Relaxed structures from a DFT study of (3-aminopropyl)triethoxysilane adsorbed on 4H-SiC(0001), with one OH on each top Si atom

They can include metastable forms and reference structures, such as a clean host or a free molecule. Learned potentials proposed many of the starting structures, and made any amorphous part.

A slab (C97H67NO25Si89), relaxed in r2SCAN+rVV10 with the first 66 atoms held:
279
Lattice="14.0911 0 0 -4.026 12.7843 0 0 0 35" pbc="T T F"
H 0 0 5
H 3.02 0.581 5
H 6.039 1.162 5
H 9.059 1.743 5
H 12.078 2.324 5
H 1.007 2.905 5
H 4.026 3.486 5
H 7.046 4.067 5
H 10.065 4.649 5
H -1.006 5.23 5
H 2.013 5.811 5
H 5.033 6.392 5
H 8.052 6.973 5
H 11.072 7.554 5
H 0 8.135 5
H 3.02 8.716 5
H 6.039 9.297 5
H 9.059 9.879 5
H -2.013 10.46 5
H 1.007 11.041 5
H 4.026 11.622 5
H 7.046 12.203 5
C 0 0 6.098
C 3.019 0.581 6.098
C 6.039 1.162 6.098
C 9.059 1.743 6.098
C 12.078 2.324 6.098
C 1.006 2.906 6.098
C 4.026 3.487 6.098
C 7.045 4.068 6.098
C 10.065 4.649 6.098
C -1.006 5.23 6.098
C 2.013 5.811 6.098
C 5.032 6.392 6.098
C 8.052 6.973 6.098
C 11.072 7.554 6.098
C 0 8.136 6.098
C 3.019 8.717 6.098
C 6.039 9.298 6.098
C 9.059 9.879 6.098
C -2.013 10.46 6.098
C 1.006 11.041 6.098
C 4.026 11.622 6.098
C 7.045 12.203 6.098
Si 9.394 0 6.729
Si 12.414 0.581 6.729
Si 1.342 1.162 6.729
Si 4.362 1.743 6.729
Si 7.381 2.324 6.729
Si 10.4 2.906 6.729
Si -0.671 3.487 6.729
Si 2.349 4.068 6.729
Si 5.368 4.649 6.729
Si 8.387 5.23 6.729
Si 11.407 5.811 6.729
Si 0.336 6.392 6.729
Si 3.355 6.973 6.729
Si 6.375 7.554 6.729
Si 9.394 8.136 6.729
Si -1.677 8.717 6.729
Si 1.342 9.298 6.729
Si 4.362 9.879 6.729
Si 7.381 10.46 6.729
Si 10.4 11.041 6.729
Si -0.671 11.622 6.729
Si 2.349 12.203 6.729
C 9.394 0 8.616
C 12.414 0.582 8.615
C 1.343 1.161 8.616
C 4.361 1.744 8.615
C 7.381 2.326 8.619
C 10.4 2.906 8.615
C -0.67 3.486 8.615
C 2.348 4.069 8.616
C 5.368 4.65 8.619
C 8.386 5.231 8.617
C 11.407 5.81 8.615
C 0.335 6.393 8.616
C 3.357 6.973 8.619
C 6.374 7.555 8.617
C 9.393 8.134 8.617
C -1.677 8.717 8.616
C 1.344 9.297 8.619
C 4.361 9.88 8.618
C 7.381 10.459 8.617
C 10.401 11.041 8.617
C -0.67 11.621 8.616
C 2.348 12.204 8.617
Si 0 0.001 9.243
Si 3.021 0.58 9.245
Si 6.037 1.163 9.246
Si 9.059 1.743 9.244
Si 12.077 2.325 9.243
Si 1.008 2.905 9.244
Si 4.025 3.487 9.244
Si 10.063 4.649 9.243
Si -1.006 5.229 9.242
Si 2.012 5.813 9.245
Si 8.049 6.973 9.248
Si 11.072 7.553 9.241
Si 0.001 8.137 9.247
Si 6.037 9.297 9.248
Si 9.059 9.877 9.244
Si -2.012 10.46 9.246
Si 1.007 11.039 9.247
Si 4.024 11.623 9.245
Si 7.046 12.202 9.243
Si 7.045 4.07 9.25
Si 5.034 6.393 9.251
Si 3.022 8.715 9.251
C -0.001 0.003 11.126
C 3.023 0.577 11.127
C 6.037 1.165 11.129
C 9.061 1.742 11.127
C 12.076 2.326 11.125
C 1.01 2.902 11.126
C 4.025 3.487 11.125
C 7.047 4.07 11.137
C 10.062 4.649 11.124
C -1.004 5.226 11.123
C 2.01 5.814 11.127
C 5.036 6.391 11.138
C 8.047 6.974 11.134
C 11.075 7.551 11.12
C 0.001 8.137 11.131
C 3.025 8.714 11.138
C 6.036 9.298 11.132
C 9.062 9.875 11.126
C -2.012 10.461 11.129
C 1.008 11.037 11.131
C 4.024 11.626 11.128
C 7.05 12.2 11.125
Si 7.713 0.587 11.761
Si 10.74 1.158 11.759
Si -0.339 1.747 11.759
Si 2.688 2.319 11.761
Si 5.7 2.91 11.765
Si 8.725 3.483 11.764
Si 11.738 4.071 11.758
Si 0.673 4.645 11.76
Si 3.687 5.231 11.761
Si 6.708 5.811 11.787
Si 9.728 6.394 11.755
Si -1.339 6.968 11.756
Si 1.677 7.556 11.77
Si 4.702 8.13 11.783
Si 7.714 8.721 11.764
Si 10.741 9.292 11.757
Si -0.337 9.879 11.774
Si 2.685 10.459 11.766
Si 5.702 11.044 11.758
Si 8.728 11.617 11.759
Si -2.351 12.207 11.761
Si 0.675 12.779 11.766
C 11.727 4.073 13.649
C 3.677 5.228 13.637
C 9.722 6.396 13.638
C -1.337 6.956 13.64
C 10.744 9.28 13.647
C 5.696 11.049 13.644
C 7.704 0.593 13.652
C 10.743 1.147 13.651
C -0.35 1.75 13.65
C 2.687 2.306 13.652
C 5.692 2.913 13.656
C 8.727 3.473 13.657
C 0.671 4.633 13.651
C 6.707 5.806 13.7
C 1.674 7.556 13.667
C 4.703 8.124 13.688
C 7.707 8.726 13.653
C -0.344 9.878 13.672
C 2.688 10.457 13.655
C 8.732 11.608 13.651
C -2.361 12.209 13.651
C 0.676 12.77 13.657
Si 11.078 7.529 14.248
Si 4.014 11.633 14.247
Si 14.073 0.007 14.258
Si 3.022 0.559 14.262
Si 6.019 1.168 14.266
Si 9.063 1.723 14.261
Si 12.058 2.33 14.258
Si 1.008 2.883 14.26
Si 4.004 3.488 14.258
Si 7.047 4.048 14.276
Si 10.046 4.655 14.256
Si -1.008 5.208 14.257
Si 2 5.8 14.258
Si 5.008 6.368 14.317
Si 8.049 6.984 14.267
Si -0.014 8.123 14.274
Si 3.016 8.714 14.27
Si 6.029 9.309 14.274
Si 9.067 9.859 14.255
Si -2.032 10.462 14.26
Si 1.011 11.025 14.29
Si 7.051 12.183 14.253
O 13.943 0.007 15.91
O 2.989 0.434 15.912
O 5.91 1.177 15.918
O 9.051 1.6 15.914
O 11.931 2.324 15.909
O 0.978 2.746 15.909
O 3.901 3.482 15.909
O 7.041 3.913 15.928
O 9.921 4.651 15.908
O -1.049 5.069 15.906
O 1.882 5.732 15.907
O 4.788 6.188 15.926
O 8.067 7.03 15.913
O 11.069 7.417 15.901
O -0.194 7.978 15.902
O 2.915 8.692 15.917
O 5.97 9.368 15.928
O 9.067 9.748 15.911
O -2.194 10.483 15.909
O 0.933 10.966 15.927
O 3.943 11.621 15.895
O 7.034 12.067 15.909
H 8.482 7.849 16.236
H 3.851 0.623 16.316
H 0.206 0.82 16.305
H 9.91 1.83 16.304
H 6.229 2.013 16.297
H 1.817 3.012 16.317
H 12.29 3.133 16.308
H 7.915 4.103 16.306
H 4.25 4.315 16.273
H -0.232 5.373 16.33
H 10.266 5.468 16.303
H -2.146 7.613 16.274
H 9.929 9.997 16.285
H 6.308 10.22 16.256
H -1.84 11.303 16.29
H 7.891 12.303 16.301
H 4.299 12.434 16.287
H 2.583 6.224 16.356
H 3.495 9.322 16.371
H 1.748 10.94 16.448
H 0.469 8.311 16.528
H 5.327 6.576 16.718
H 6.393 8.011 17.608
H -0.788 9.755 17.679
H 7.002 6.523 17.806
H 3.499 7.561 17.918
N 6.17 7.081 17.959
H 2.557 12.505 17.98
O 2.623 10.496 18.295
H -1.664 7.515 18.451
O 0.712 8.61 18.492
H 4.935 11.802 18.454
C -0.528 9.328 18.648
C 2.809 11.827 18.799
C 3.356 7.799 18.975
C -1.601 8.375 19.12
H -2.572 8.874 19.131
Si 2.121 9.171 19.107
H 5.052 9.121 19.225
C 4.234 12.038 19.257
H 2.944 6.897 19.443
C 5.792 7.125 19.375
H -0.395 10.149 19.361
H 8.411 0.295 19.55
C 4.701 8.157 19.614
H 2.11 12.004 19.621
H 5.439 6.131 19.668
H 6.656 7.364 20.01
H -1.389 8.004 20.125
H 4.461 11.403 20.116
H 4.578 8.294 20.693
O 1.91 9.673 20.655
H 0.946 7.916 21.219
C 1.403 8.807 21.668
H -0.464 9.854 21.902
H 2.242 8.47 22.288
C 0.388 9.546 22.51
H 0.837 10.438 22.949
H 0.023 8.907 23.317

A slab (C97H67NO25Si89), relaxed in r2SCAN+rVV10 with the first 66 atoms held:
279
Lattice="14.0911 0 0 -4.026 12.7843 0 0 0 35" pbc="T T F"
H 0 0 5
H 3.02 0.581 5
H 6.039 1.162 5
H 9.059 1.743 5
H 12.078 2.324 5
H 1.007 2.905 5
H 4.026 3.486 5
H 7.046 4.067 5
H 10.065 4.649 5
H -1.006 5.23 5
H 2.013 5.811 5
H 5.033 6.392 5
H 8.052 6.973 5
H 11.072 7.554 5
H 0 8.135 5
H 3.02 8.716 5
H 6.039 9.297 5
H 9.059 9.879 5
H -2.013 10.46 5
H 1.007 11.041 5
H 4.026 11.622 5
H 7.046 12.203 5
C 0 0 6.098
C 3.019 0.581 6.098
C 6.039 1.162 6.098
C 9.059 1.743 6.098
C 12.078 2.324 6.098
C 1.006 2.906 6.098
C 4.026 3.487 6.098
C 7.045 4.068 6.098
C 10.065 4.649 6.098
C -1.006 5.23 6.098
C 2.013 5.811 6.098
C 5.032 6.392 6.098
C 8.052 6.973 6.098
C 11.072 7.554 6.098
C 0 8.136 6.098
C 3.019 8.717 6.098
C 6.039 9.298 6.098
C 9.059 9.879 6.098
C -2.013 10.46 6.098
C 1.006 11.041 6.098
C 4.026 11.622 6.098
C 7.045 12.203 6.098
Si 9.394 0 6.729
Si 12.414 0.581 6.729
Si 1.342 1.162 6.729
Si 4.362 1.743 6.729
Si 7.381 2.324 6.729
Si 10.4 2.906 6.729
Si -0.671 3.487 6.729
Si 2.349 4.068 6.729
Si 5.368 4.649 6.729
Si 8.387 5.23 6.729
Si 11.407 5.811 6.729
Si 0.336 6.392 6.729
Si 3.355 6.973 6.729
Si 6.375 7.554 6.729
Si 9.394 8.136 6.729
Si -1.677 8.717 6.729
Si 1.342 9.298 6.729
Si 4.362 9.879 6.729
Si 7.381 10.46 6.729
Si 10.4 11.041 6.729
Si -0.671 11.622 6.729
Si 2.349 12.203 6.729
C 12.413 0.581 8.617
C 1.343 1.16 8.616
C 4.362 1.744 8.617
C 7.382 2.323 8.617
C 10.4 2.905 8.617
C -0.67 3.485 8.616
C 2.348 4.067 8.615
C 5.369 4.649 8.618
C 8.387 5.23 8.616
C 11.408 5.81 8.616
C 0.335 6.393 8.616
C 3.356 6.973 8.617
C 6.374 7.555 8.617
C 9.395 8.135 8.615
C -1.678 8.718 8.615
C 1.344 9.297 8.618
C 4.361 9.88 8.617
C 7.381 10.458 8.618
C 10.401 11.042 8.616
C -0.669 11.621 8.618
C 2.349 12.203 8.618
C 5.368 12.783 8.618
Si -0.001 0 9.245
Si 3.021 0.579 9.246
Si 6.038 1.162 9.246
Si 9.059 1.741 9.246
Si 12.077 2.325 9.245
Si 1.008 2.903 9.244
Si 4.025 3.488 9.245
Si 7.046 4.066 9.245
Si 10.064 4.649 9.244
Si -1.006 5.228 9.243
Si 2.013 5.811 9.244
Si 5.032 6.393 9.249
Si 8.051 6.973 9.243
Si 11.072 7.553 9.243
Si -0.002 8.137 9.244
Si 3.022 8.716 9.249
Si 6.036 9.298 9.249
Si 9.06 9.877 9.244
Si -2.013 10.461 9.245
Si 1.009 11.038 9.248
Si 4.024 11.621 9.249
Si 7.046 12.201 9.246
C -0.001 0.002 11.128
C 3.024 0.577 11.129
C 6.038 1.164 11.13
C 9.061 1.738 11.13
C 12.076 2.326 11.128
C 1.011 2.9 11.126
C 4.024 3.49 11.129
C 7.049 4.063 11.127
C 10.063 4.65 11.126
C -1.004 5.225 11.125
C 2.011 5.811 11.123
C 5.035 6.392 11.135
C 8.051 6.974 11.124
C 11.075 7.55 11.124
C -0.004 8.139 11.124
C 3.024 8.713 11.133
C 6.035 9.299 11.134
C 9.063 9.875 11.125
C -2.013 10.463 11.129
C 1.013 11.036 11.134
C 4.023 11.622 11.134
C 7.049 12.199 11.129
Si 7.713 0.583 11.767
Si 10.74 1.156 11.763
Si -0.339 1.746 11.762
Si 2.689 2.32 11.764
Si 5.699 2.909 11.762
Si 8.728 3.481 11.762
Si 11.739 4.071 11.761
Si 0.675 4.642 11.758
Si 3.686 5.235 11.765
Si 6.714 5.806 11.761
Si 9.727 6.395 11.758
Si -1.338 6.967 11.759
Si 1.672 7.556 11.758
Si 4.698 8.134 11.783
Si 7.715 8.719 11.758
Si 10.742 9.291 11.76
Si -0.337 9.882 11.765
Si 2.69 10.45 11.778
Si 5.7 11.044 11.768
Si 8.728 11.616 11.761
Si -2.351 12.207 11.763
Si 0.676 12.778 11.765
C 0.675 4.627 13.647
C 6.719 5.794 13.649
C 9.718 6.397 13.649
C -1.338 6.954 13.649
C 1.658 7.556 13.633
C 7.71 8.721 13.643
C 7.703 0.586 13.66
C 10.743 1.147 13.656
C -0.349 1.749 13.655
C 2.691 2.309 13.657
C 5.688 2.913 13.653
C 8.73 3.469 13.655
C 11.728 4.074 13.653
C 3.676 5.241 13.658
C 4.701 8.127 13.689
C 10.747 9.28 13.65
C -0.347 9.885 13.66
C 2.693 10.438 13.676
C 5.692 11.05 13.66
C 8.731 11.605 13.652
C -2.361 12.21 13.656
C 0.677 12.768 13.656
Si 8.035 6.978 14.249
Si 14.071 0.004 14.262
Si 3.024 0.559 14.264
Si 6.017 1.168 14.262
Si 9.062 1.721 14.264
Si 12.058 2.331 14.262
Si 1.01 2.883 14.261
Si 4.005 3.497 14.264
Si 7.049 4.045 14.257
Si 10.045 4.654 14.263
Si -1.003 5.205 14.258
Si 1.984 5.819 14.253
Si 5.041 6.373 14.268
Si 11.076 7.53 14.259
Si -0.018 8.133 14.255
Si 3.003 8.681 14.317
Si 6.033 9.306 14.274
Si 9.066 9.854 14.255
Si -2.032 10.463 14.263
Si 1.011 11.019 14.272
Si 4.008 11.623 14.274
Si 7.053 12.182 14.261
O 13.943 0.001 15.912
O 2.999 0.441 15.915
O 5.894 1.168 15.915
O 9.039 1.597 15.916
O 11.932 2.326 15.913
O 0.984 2.763 15.912
O 3.885 3.498 15.916
O 7.002 3.91 15.904
O 9.922 4.654 15.913
O -1.026 5.082 15.908
O 1.84 5.835 15.9
O 5.048 6.231 15.915
O 7.917 6.964 15.9
O 11.053 7.409 15.91
O -0.171 8.112 15.905
O 2.815 8.496 15.916
O 6.035 9.349 15.92
O 9.052 9.738 15.905
O -2.167 10.457 15.913
O 0.977 10.93 15.925
O 3.899 11.646 15.931
O 7.044 12.069 15.916
H 2.107 6.71 16.244
H 6.416 10.182 16.247
H 3.855 0.662 16.313
H 0.21 0.807 16.315
H 9.887 1.843 16.318
H 6.251 1.983 16.305
H 1.829 3.012 16.318
H 12.293 3.131 16.315
H 7.81 4.21 16.348
H 4.28 4.292 16.314
H -0.176 5.331 16.305
H 10.297 5.457 16.31
H 5.913 6.421 16.313
H -2.185 7.65 16.306
H 8.269 7.773 16.304
H 0.275 8.862 16.326
H 9.909 9.971 16.3
H 1.827 11.178 16.321
H -1.8 11.257 16.321
H 7.899 12.314 16.305
H 4.237 12.481 16.297
H 3.402 8.78 16.748
H 3.697 6.386 17.701
H 5.011 8.534 17.926
H 4.412 10.042 17.95
N 4.15 9.066 18.029
H 7.772 8.819 18.066
H 7.39 2.468 18.204
H 4.9 2.855 18.161
H 7.908 6.298 18.338
H 1.84 7.619 18.69
O 5.87 4.544 18.818
H 2.876 5.368 18.848
C 3.508 6.261 18.771
H 9.279 8.297 18.833
C 5.517 3.175 19.008
C 8.195 8.349 18.956
C 6.774 2.337 19.096
H 6.518 1.278 19.182
C 7.615 6.968 19.151
O 6.187 7.074 19.182
C 2.734 7.473 19.307
C 3.53 8.775 19.332
Si 5.151 5.844 19.503
H 2.855 9.598 19.58
H 7.971 8.988 19.812
H 4.918 3.063 19.92
H 7.369 2.621 19.965
H 7.976 6.531 20.091
H 4.292 8.727 20.119
H 2.388 7.274 20.325
O 4.925 5.595 21.104
H 6.834 4.872 21.502
C 5.981 5.328 22.023
H 6.77 7.336 22.021
H 5.608 4.592 22.74
C 6.403 6.596 22.735
H 5.555 7.028 23.267
H 7.196 6.385 23.457

A slab (C97H67NO25Si89), relaxed in r2SCAN+rVV10 with the first 66 atoms held:
279
Lattice="14.0911 0 0 -4.026 12.7843 0 0 0 35" pbc="T T F"
H 0 0 5
H 3.02 0.581 5
H 6.039 1.162 5
H 9.059 1.743 5
H 12.078 2.324 5
H 1.007 2.905 5
H 4.026 3.486 5
H 7.046 4.067 5
H 10.065 4.649 5
H -1.006 5.23 5
H 2.013 5.811 5
H 5.033 6.392 5
H 8.052 6.973 5
H 11.072 7.554 5
H 0 8.135 5
H 3.02 8.716 5
H 6.039 9.297 5
H 9.059 9.879 5
H -2.013 10.46 5
H 1.007 11.041 5
H 4.026 11.622 5
H 7.046 12.203 5
C 0 0 6.098
C 3.019 0.581 6.098
C 6.039 1.162 6.098
C 9.059 1.743 6.098
C 12.078 2.324 6.098
C 1.006 2.906 6.098
C 4.026 3.487 6.098
C 7.045 4.068 6.098
C 10.065 4.649 6.098
C -1.006 5.23 6.098
C 2.013 5.811 6.098
C 5.032 6.392 6.098
C 8.052 6.973 6.098
C 11.072 7.554 6.098
C 0 8.136 6.098
C 3.019 8.717 6.098
C 6.039 9.298 6.098
C 9.059 9.879 6.098
C -2.013 10.46 6.098
C 1.006 11.041 6.098
C 4.026 11.622 6.098
C 7.045 12.203 6.098
Si 9.394 0 6.729
Si 12.414 0.581 6.729
Si 1.342 1.162 6.729
Si 4.362 1.743 6.729
Si 7.381 2.324 6.729
Si 10.4 2.906 6.729
Si -0.671 3.487 6.729
Si 2.349 4.068 6.729
Si 5.368 4.649 6.729
Si 8.387 5.23 6.729
Si 11.407 5.811 6.729
Si 0.336 6.392 6.729
Si 3.355 6.973 6.729
Si 6.375 7.554 6.729
Si 9.394 8.136 6.729
Si -1.677 8.717 6.729
Si 1.342 9.298 6.729
Si 4.362 9.879 6.729
Si 7.381 10.46 6.729
Si 10.4 11.041 6.729
Si -0.671 11.622 6.729
Si 2.349 12.203 6.729
C 9.395 -0.001 8.616
C 12.413 0.582 8.616
C 1.343 1.162 8.618
C 4.361 1.745 8.618
C 7.381 2.323 8.616
C 10.4 2.907 8.615
C -0.669 3.486 8.618
C 2.348 4.069 8.618
C 5.368 4.647 8.618
C 8.387 5.231 8.617
C 11.409 5.81 8.617
C 0.336 6.393 8.618
C 3.355 6.972 8.618
C 6.374 7.555 8.617
C 9.395 8.134 8.616
C -1.678 8.718 8.617
C 1.343 9.298 8.617
C 4.361 9.879 8.616
C 7.382 10.459 8.616
C 10.4 11.041 8.615
C -0.671 11.623 8.618
C 2.348 12.204 8.616
Si 0 0 9.244
Si 6.037 1.163 9.245
Si 9.059 1.742 9.243
Si 12.077 2.326 9.244
Si 1.009 2.905 9.25
Si 4.023 3.487 9.25
Si 7.046 4.066 9.244
Si 10.065 4.65 9.245
Si -1.004 5.228 9.248
Si 2.012 5.811 9.248
Si 5.033 6.39 9.245
Si 8.052 6.974 9.244
Si 11.073 7.553 9.245
Si -0.001 8.137 9.245
Si 3.02 8.715 9.244
Si 6.038 9.298 9.244
Si 9.06 9.877 9.244
Si -2.014 10.462 9.245
Si 1.007 11.041 9.246
Si 4.025 11.623 9.244
Si 7.047 12.202 9.243
Si 3.02 0.583 9.25
C -0.001 0.001 11.124
C 3.022 0.582 11.136
C 6.037 1.164 11.128
C 9.062 1.739 11.125
C 12.075 2.328 11.125
C 1.011 2.902 11.134
C 4.022 3.488 11.135
C 7.05 4.063 11.126
C 10.065 4.652 11.128
C -1 5.226 11.133
C 2.011 5.812 11.133
C 5.036 6.388 11.129
C 8.051 6.976 11.127
C 11.075 7.551 11.127
C -0.002 8.139 11.128
C 3.023 8.713 11.128
C 6.038 9.3 11.127
C 9.062 9.874 11.126
C -2.015 10.463 11.129
C 1.009 11.039 11.129
C 4.024 11.624 11.127
C 7.049 12.199 11.125
Si 7.713 0.585 11.76
Si 10.741 1.157 11.759
Si -0.34 1.745 11.76
Si 2.685 2.322 11.786
Si 5.7 2.909 11.763
Si 8.73 3.481 11.759
Si 11.742 4.071 11.765
Si 0.677 4.64 11.777
Si 3.687 5.233 11.768
Si 6.716 5.805 11.76
Si 9.727 6.396 11.762
Si -1.337 6.969 11.762
Si 1.673 7.557 11.762
Si 4.702 8.131 11.76
Si 7.714 8.72 11.761
Si 10.741 9.293 11.762
Si -0.34 9.884 11.764
Si 2.688 10.456 11.761
Si 5.701 11.045 11.76
Si 8.728 11.616 11.76
Si -2.352 12.209 11.766
Si 0.674 12.781 11.767
C 10.741 1.144 13.649
C -0.353 1.744 13.635
C 8.735 3.469 13.648
C 7.704 0.588 13.651
C 2.687 2.316 13.69
C 5.694 2.912 13.65
C 11.733 4.074 13.661
C 0.68 4.631 13.675
C 3.679 5.24 13.661
C 6.72 5.793 13.651
C 9.717 6.399 13.655
C -1.336 6.961 13.652
C 1.662 7.563 13.652
C 4.704 8.122 13.652
C 7.703 8.722 13.653
C 10.742 9.282 13.654
C -0.35 9.889 13.657
C 2.691 10.445 13.654
C 5.69 11.048 13.651
C 8.728 11.602 13.65
C -2.363 12.213 13.657
C 0.676 12.77 13.659
Si 14.066 0.008 14.259
Si 3.02 0.562 14.278
Si 6.02 1.168 14.26
Si 9.064 1.719 14.258
Si 12.062 2.321 14.256
Si 0.991 2.873 14.318
Si 4.015 3.497 14.284
Si 7.055 4.042 14.253
Si 10.047 4.652 14.262
Si -1.002 5.213 14.266
Si 1.996 5.818 14.267
Si 5.041 6.373 14.257
Si 8.033 6.977 14.261
Si 11.075 7.534 14.262
Si -0.022 8.144 14.261
Si 3.022 8.695 14.253
Si 6.019 9.305 14.259
Si 9.062 9.856 14.261
Si -2.036 10.469 14.264
Si 1.01 11.021 14.265
Si 4.007 11.629 14.259
Si 7.051 12.18 14.258
O 13.944 0.017 15.907
O 3.003 0.409 15.925
O 5.908 1.153 15.911
O 9.041 1.598 15.91
O 11.907 2.292 15.904
O 0.812 2.687 15.916
O 3.987 3.522 15.929
O 7.062 3.92 15.904
O 9.908 4.644 15.912
O -1.03 5.14 15.919
O 1.892 5.868 15.924
O 5.045 6.271 15.909
O 7.901 6.974 15.913
O 11.043 7.415 15.912
O -0.141 8.138 15.914
O 2.995 8.568 15.908
O 5.896 9.307 15.911
O 9.034 9.732 15.911
O -2.162 10.461 15.914
O 0.99 10.889 15.915
O 3.887 11.625 15.911
O 7.026 12.053 15.909
H 3.846 0.662 16.331
H 0.18 0.867 16.26
H 9.894 1.835 16.307
H 6.278 1.953 16.317
H 12.394 3.006 16.339
H 7.934 4.133 16.277
H 4.367 4.33 16.311
H 10.277 5.442 16.322
H -0.196 5.457 16.298
H 5.907 6.515 16.285
H 2.237 6.71 16.267
H -2.203 7.659 16.32
H 8.266 7.779 16.314
H 3.838 8.831 16.31
H 0.204 8.955 16.31
H 9.881 9.977 16.317
H 6.272 10.113 16.302
H 1.835 11.139 16.32
H -1.819 11.276 16.314
H 7.873 12.309 16.31
H 4.238 12.439 16.307
H 1.334 3.104 16.74
H 2.435 4.464 17.677
N 1.864 3.694 18.011
H 6.287 4.872 17.991
H 4.68 7.673 17.988
H 5.165 2.63 18.105
H 4.223 10.155 18.098
H 0.149 4.823 18.296
H 2.499 3.077 18.508
H 6.779 2.599 18.837
H 1.856 6.566 18.809
H 5.95 8.539 18.85
C 5.769 3.006 18.932
C 0.798 4.175 18.892
C 5.798 4.516 18.9
O 4.453 5.019 18.894
C 4.892 8.262 18.888
H 2.962 9.231 18.927
C 4.022 9.498 18.948
H 0.192 3.314 19.189
H 6.345 4.912 19.763
C 2.082 6.203 19.82
H 5.34 2.65 19.871
H 4.22 10.054 19.866
C 1.257 4.934 20.133
Si 3.916 6.027 20.062
O 4.705 7.457 20.056
H 1.776 7.014 20.488
H 0.36 5.205 20.697
H 1.824 4.256 20.781
O 4.253 5.353 21.51
H 5.541 6.679 22.434
H 3.274 7.673 22.612
C 4.685 6.043 22.68
C 3.573 6.87 23.289
H 5.021 5.276 23.382
H 2.703 6.246 23.5
H 3.906 7.325 24.224
